Relaxed structures from a DFT study of the gas-phase insertion HfCl4 + SiH2 → Hf(SiH2Cl)Cl3

They can include metastable forms and fragments. Learned potentials proposed many of the starting structures.

A free molecule (4 Cl, 2 H, 1 Hf and 1 Si atoms, singlet), relaxed in ωB97X-D3(BJ):
8
pbc="F F F"
Hf -0.905 0.691 0.181
Cl -0.494 2.042 2.028
Cl -1.143 2.188 -1.587
Cl -2.769 -0.564 0.79
Si 1.324 -0.736 0.053
H 2.552 -0.375 -0.699
H 1.571 -2.032 0.735
Cl -0.137 -1.214 -1.501
